Relaxed point defects in Sc3PS2 (Immm)

Each is one defect in a periodic cell, named by the atoms that it adds and removes. Nearby atoms may have rearranged, and its site needn't be the most stable one. Unless it was free, the lattice is the bulk crystal's, which may come from another functional.

One interstitial Ni atom (NiP12S24Sc36), relaxed in r2SCAN with the lattice free:
73
Lattice="0 -10.4976 0 -11.1694 5.2488 0 0 -5.2488 -11.1963" pbc="T T T"
Sc -3.694 -10.507 -11.193
Sc -11.159 -5.263 -11.188
Sc -7.455 -5.259 -11.193
Sc -1.839 -13.135 -9.415
Sc -9.31 -7.886 -9.415
Sc -5.564 -7.879 -9.41
Sc -1.839 -7.894 -9.424
Sc -9.31 -2.645 -9.424
Sc -5.585 -2.63 -9.41
S -9.274 -10.514 -9.348
S -5.581 -10.502 -9.336
S -1.859 -10.516 -9.308
S -9.29 -5.267 -9.308
S -5.568 -5.253 -9.336
S -1.875 -5.266 -9.348
Sc -11.159 -0.157 -7.593
S -11.159 -7.888 -7.469
S -7.394 -7.87 -7.521
S -3.7 -7.867 -7.498
S -11.159 -2.676 -7.485
S -7.448 -2.619 -7.498
S -3.755 -2.621 -7.521
Sc -3.738 -10.481 -7.395
Sc -11.159 -5.252 -7.406
Sc -3.723 -5.258 -7.391
Sc -7.411 -5.232 -7.395
Sc -7.426 -0.009 -7.391
P -5.583 -10.49 -5.605
P -1.86 -10.47 -5.605
Sc -5.55 -7.868 -5.605
Sc -1.876 -7.871 -5.605
Sc -9.071 -7.764 -5.605
P -9.289 -5.221 -5.605
P -5.566 -5.241 -5.605
P -1.823 -5.224 -5.605
Sc -9.273 -2.622 -5.605
Sc -5.599 -2.619 -5.605
Sc -2.078 -2.515 -5.605
P -9.326 0.025 -5.605
Ni -11.159 1.342 -5.605
Sc -3.738 -10.481 -3.815
Sc -11.159 -5.252 -3.805
Sc -3.723 -5.258 -3.819
Sc -7.411 -5.232 -3.815
Sc -7.426 -0.009 -3.819
S -7.394 -7.87 -3.689
S -3.7 -7.867 -3.712
S -11.159 -2.676 -3.726
S -7.448 -2.619 -3.712
S -3.755 -2.621 -3.689
S -11.159 2.61 -3.742
Sc -11.159 -0.157 -3.617
S -9.29 -5.267 -1.902
S -5.568 -5.253 -1.875
S -1.875 -5.266 -1.862
S -9.274 -0.017 -1.862
S -5.581 -0.005 -1.875
S -1.859 -0.018 -1.902
Sc -5.564 -7.879 -1.801
Sc -1.839 -7.894 -1.786
Sc -9.31 -2.645 -1.786
Sc -5.585 -2.63 -1.801
Sc -1.839 -2.637 -1.795
Sc -9.31 2.612 -1.795
P -3.714 -7.883 -0.001
Sc -7.455 -5.259 -0.018
P -11.159 -2.642 -0.001
P -7.435 -2.635 -0.001
P -3.714 -2.635 -0.013
Sc -3.694 -0.01 -0.018
P -11.159 2.607 -0.013
P -7.435 2.614 -0.013
Sc -11.159 5.234 -0.022
